Relaxed structures from a DFT study of the aqueous cleavage of the Y-O bond of Y(OH)F(H2O)-OY(OH)2(H2O) (a cluster model of Y2O3) by H2O2 (keeping its O-O bond); 3 further explicit waters

They can include metastable forms and fragments. Learned potentials proposed many of the starting structures.

The reactants' complex (1 F, 15 H, 11 O and 2 Y atoms, singlet), relaxed in B3LYP-D4 in a continuum of water:
29
pbc="F F F"
O -0.332 -1.559 1.993
Y -1.269 -1.552 -0.03
O 0.943 -1.539 -0.852
O -2.924 -2.856 0.163
O -1.788 0.602 0.102
Y -0.203 2.159 0.619
O 0.078 2.464 -1.558
O 1.943 1.797 1.037
F -0.807 4.071 1.25
O 2.253 -1.172 2.295
O 2.639 -0.641 1.008
O -1.555 -1.349 -2.428
O 0.521 0.274 -2.848
O -0.456 0.958 2.698
H -0.659 -2.166 2.672
H 1.006 -0.904 -1.607
H 2.596 2.303 0.532
H -3.306 -3.733 0.051
H 0.62 3.197 -1.881
H 2.379 0.367 1.054
H 0.374 1.178 -2.386
H 1.264 -1.358 2.18
H 1.609 -1.236 -0.173
H -0.879 -0.701 -2.765
H -2.418 -1.046 -2.749
H 0.986 0.447 -3.679
H -2.431 0.914 -0.551
H -0.435 -0.037 2.508
H 0.249 1.117 3.344

The products' complex (1 F, 15 H, 11 O and 2 Y atoms, singlet), relaxed in B3LYP-D4 in a continuum of water:
29
pbc="F F F"
O -2.386 -0.622 -1.634
Y -1.45 -1.354 0.424
O -1.682 0.983 0.732
O -2.887 -2.604 1.387
O 0.283 -1.077 1.832
Y 1.217 1.031 -1.471
O 2.168 -0.428 0.17
O 1.181 -1.132 -2.475
F 2.553 2.011 -2.75
O -0.78 1.161 -2.433
O -0.691 2.163 -1.334
O -0.239 -2.61 -0.938
O 0.43 1.454 2.478
O 1.734 2.528 0.368
H -3.276 -0.244 -1.591
H 2.863 0.007 0.687
H 0.769 -1.154 -3.352
H -3.509 -2.384 2.093
H 1.475 -0.734 0.854
H 0.444 0.45 2.388
H 0.526 1.662 3.418
H -1.763 0.132 -1.999
H -1.113 1.306 1.464
H 0.618 -1.77 -1.885
H 0.332 -3.285 -0.545
H -1.348 1.491 -0.095
H 0.538 -1.794 2.43
H 2.679 2.616 0.568
H 1.315 2.196 1.208

An intermediate (1 F, 15 H, 11 O and 2 Y atoms, singlet), relaxed in B3LYP-D4 in a continuum of water:
29
pbc="F F F"
O -2.824 0.289 -0.832
Y -1.824 -0.677 0.903
O -2.075 1.615 1.67
O -2.909 -1.74 2.38
O 0.289 0.087 1.084
Y 1.034 1.271 -0.752
O 2.245 2.698 0.787
O 0.328 -0.588 -2.092
F 2.194 2.121 -2.32
O -1.07 2.044 -1.491
O -0.646 2.707 -0.242
O -0.816 -2.212 -0.403
O 1.778 -2.662 0.059
O 2.897 -0.241 -0.365
H -3 -0.253 -1.614
H 1.761 2.957 1.588
H -0.144 -1.277 -1.511
H -3.393 -2.253 3.033
H 3.1 2.362 1.103
H 0.788 -2.56 -0.069
H 1.89 -3.022 0.951
H -1.811 1.366 -1.224
H -1.559 2.127 0.964
H -1.308 -2.954 -0.783
H 1.057 -1.061 -2.521
H -2.977 1.967 1.647
H 0.893 -0.627 1.335
H 3.548 -0.317 -1.08
H 2.555 -1.165 -0.204

An intermediate (1 F, 15 H, 11 O and 2 Y atoms, singlet), relaxed in B3LYP-D4 in a continuum of water:
29
pbc="F F F"
O -2.689 0.239 -0.983
Y -1.742 -0.723 0.94
O -2.073 1.579 1.516
O -2.765 -1.766 2.456
O 0.334 0.064 1.137
Y 1.055 1.274 -0.719
O 0.429 -0.632 -2.083
O 2.324 2.534 0.959
F 2.338 2.264 -2.108
O -0.935 1.983 -1.481
O -0.609 2.716 -0.224
O -0.761 -2.242 -0.379
O 1.81 -2.731 0.139
O 2.909 -0.316 -0.381
H -2.748 -0.339 -1.759
H -0.059 -1.304 -1.503
H 1.964 2.474 1.859
H -3.079 -2.303 3.189
H -0.199 -0.392 -2.781
H 0.824 -2.611 -0.01
H 1.901 -3.006 1.063
H -1.992 0.992 -1.225
H -1.501 2.109 0.824
H -1.243 -2.997 -0.746
H 2.428 3.484 0.791
H -2.977 1.919 1.441
H 0.967 -0.623 1.39
H 3.524 -0.409 -1.124
H 2.567 -1.234 -0.196

An intermediate (1 F, 15 H, 11 O and 2 Y atoms, singlet), relaxed in B3LYP-D4 in a continuum of water:
29
pbc="F F F"
O -0.664 -1.432 1.883
Y -1.318 -1.573 -0.265
O 0.758 -1.836 -1.037
O -2.654 -3.241 -0.238
O -1.544 0.673 -0.175
Y 0.219 1.927 0.464
O 0.93 2.129 -1.596
O -0.582 1.066 2.583
F -0.57 3.855 0.795
O 1.873 -0.767 1.705
O 1.733 -0.041 0.463
O -1.928 -1.029 -2.573
O 0.521 -0.052 -3.096
O 2.15 2.618 1.75
H -0.887 -2.105 2.54
H 1.247 -2.67 -1.069
H 0.02 1.161 3.337
H -3.599 -3.436 -0.262
H 1.713 2.625 -1.869
H -0.686 0.068 2.432
H 0.676 0.796 -2.584
H 0.923 -1.084 1.867
H 1.447 -0.782 -0.205
H 0.767 -0.755 -2.444
H -2.105 -1.775 -3.167
H -1.103 -0.589 -2.925
H -2.045 1.049 -0.913
H 2.039 3.294 2.439
H 2.667 1.907 2.161

A reactant or product on its own (1 F, 4 H, 4 O and 1 Y atoms, singlet), relaxed in B3LYP-D4 in a continuum of water:
10
pbc="F F F"
O -1.428 -0.95 1.264
O -0.212 -1.719 1.602
Y 0.471 -0.551 -0.149
O 2.053 0.688 0.545
O -1.007 0.939 -1.255
F 1.114 -1.885 -1.627
H -1.515 -0.315 1.998
H 2.942 0.821 0.191
H -1.762 1.308 -0.77
H -0.657 1.665 -1.798
